Relaxed structures: R-3m RbTbSe2(10-11) on P-3m1 CaZn2As2(10-11)

2 cells of RbTbSe2(10-11) on 2 of CaZn2As2(10-11), with [01-1-1] along [2-1-1-3]; the film is strained by −1.9% and −2.1% in the plane and +1.1% along its normal. The learned potential PET-MAD placed the film on the substrate, for up to three pairs of terminations. DFT then relaxed up to 6 Å on each side of the interface, with the rest of the substrate held and the rest of the film rigid, and the same atoms of each slab alone.

The interface (28 As, 14 Ca, 10 Rb, 20 Se, 10 Tb and 28 Zn atoms), relaxed in r2SCAN+rVV10:
110
Lattice="2.0668 7.8292 0 -8.2672 0 0 0 0 53.76" pbc="T T F"
Zn -4.137 2.436 6.92
Zn -0.004 2.436 6.92
As -6.205 3.704 7.039
As -2.072 3.704 7.039
Ca -4.142 5.819 7.361
Ca -0.009 5.819 7.361
As -4.142 0.099 7.485
As -0.009 0.099 7.485
Zn -6.207 1.232 8.389
Zn -2.074 1.232 8.389
Zn -6.2 4.061 9.54
Zn -2.067 4.061 9.54
As -4.136 5.314 10.269
As -0.003 5.314 10.269
Ca -6.205 7.471 10.509
Ca -2.071 7.471 10.509
As -6.203 1.788 10.792
As -2.07 1.788 10.792
Zn -4.134 3.026 11.456
Zn 0 3.026 11.456
Zn -4.134 5.731 12.749
Zn 0 5.731 12.749
As -6.2 6.963 13.457
As -2.067 6.963 13.457
Ca -6.2 1.282 13.694
Ca -2.067 1.282 13.694
As -4.134 3.43 13.931
As 0 3.43 13.931
Zn -6.2 4.662 14.639
Zn -2.067 4.662 14.639
Zn -6.2 7.367 15.932
Zn -2.067 7.367 15.932
As -6.2 0.77 16.64
As -2.067 0.77 16.64
Ca -4.134 2.919 16.878
Ca 0 2.919 16.878
As -6.2 5.067 17.115
As -2.067 5.067 17.115
Zn -4.134 6.299 17.823
Zn 0 6.299 17.823
Zn -6.2 1.175 19.116
Zn -2.067 1.175 19.116
As -4.134 2.407 19.824
As 0 2.407 19.824
Ca -6.2 4.556 20.061
Ca -2.067 4.556 20.061
As -4.134 6.704 20.299
As 0 6.704 20.299
Zn -4.134 0.107 21.007
Zn 0 0.107 21.007
Zn -4.134 2.812 22.3
Zn 0 2.812 22.3
As -2.067 4.037 22.947
As -6.201 4.028 22.986
Ca -4.134 6.219 23.231
Ca 0.003 6.221 23.233
As -4.132 0.539 23.508
As 0.005 0.532 23.515
Zn -2.056 1.755 24.223
Zn -6.204 1.747 24.255
Zn -2.065 4.673 25.298
Zn -6.198 4.699 25.351
As -4.118 5.743 26.224
As -0.013 5.747 26.224
Ca -4.124 0.065 26.514
Ca 0.001 0.001 26.599
As -2.057 2.173 26.746
Zn -4.163 3.389 26.671
Zn 0.036 3.392 26.664
As -6.201 2.148 26.819
Rb -2.076 4.803 28.913
Se -4.128 0.007 29.387
Se -6.157 7.689 29.414
Tb -6.214 1.598 30.256
Tb -2.009 1.415 30.415
Se -4.072 3.319 31.197
Se -0.025 3.35 31.188
Rb -6.154 5.762 31.979
Rb -2.078 5.869 32.176
Se -6.196 0.528 32.919
Se -2.033 0.459 33.017
Tb -4.124 2.249 33.888
Tb 0.029 2.254 33.902
Se -6.181 3.967 34.883
Se -2.048 3.967 34.883
Rb -4.114 6.438 35.722
Rb 0.019 6.438 35.722
Se -4.114 1.079 36.56
Se 0.019 1.079 36.56
Tb -6.181 2.796 37.545
Tb -2.047 2.796 37.545
Se -4.114 4.512 38.529
Se 0.019 4.512 38.529
Rb -6.181 6.982 39.368
Rb -2.048 6.982 39.368
Se -6.181 1.623 40.206
Se -2.048 1.623 40.206
Tb -4.117 3.312 41.19
Tb 0.019 3.33 41.186
Se -6.172 5.12 42.067
Se -2.059 5.128 42.06
Rb 0.056 7.621 43.133
Rb -4.157 7.601 43.167
Se -4.126 2.244 43.914
Se 0.034 2.296 43.864
Tb -2.036 4.124 44.634
Tb -6.197 4.167 44.669
Se -0.004 5.57 45.838
Se -4.097 5.493 45.892
Rb -4.139 0.106 46.857

The strained slab of R-3m RbTbSe2(10-11) alone (10 Rb, 20 Se and 10 Tb atoms), relaxed in r2SCAN+rVV10:
40
Lattice="2.0668 7.8292 0 -8.2672 0 0 0 0 32" pbc="T T F"
Rb -4.092 5.491 6.682
Se -8.231 0.018 7.704
Se -4.13 0.086 7.653
Tb -2.034 1.426 8.894
Tb -6.194 1.463 8.918
Se -4.102 3.348 9.626
Se 0.007 3.294 9.681
Rb -6.218 5.795 10.415
Rb -2.006 5.811 10.383
Se -6.17 0.444 11.482
Se -2.058 0.453 11.479
Tb -4.113 2.265 12.369
Tb 0.019 2.25 12.369
Se -6.182 3.962 13.344
Se -2.048 3.962 13.344
Rb -4.115 6.432 14.182
Rb 0.019 6.432 14.182
Se -4.115 1.073 15.021
Se 0.019 1.073 15.021
Tb -6.181 2.79 16.005
Tb -2.048 2.79 16.005
Se -4.115 4.506 16.99
Se 0.019 4.506 16.99
Rb -6.182 6.976 17.828
Rb -2.048 6.976 17.828
Se -6.182 1.618 18.667
Se -2.048 1.618 18.667
Tb 0.019 3.324 19.646
Tb -4.117 3.307 19.65
Se -6.173 5.114 20.528
Se -2.06 5.122 20.52
Rb -4.158 7.595 21.627
Rb 0.055 7.616 21.594
Se 0.033 2.29 22.325
Se -4.127 2.239 22.375
Tb -2.036 4.118 23.095
Tb -6.198 4.161 23.129
Se -0.005 5.564 24.299
Se -4.098 5.487 24.353
Rb -4.14 0.101 25.317
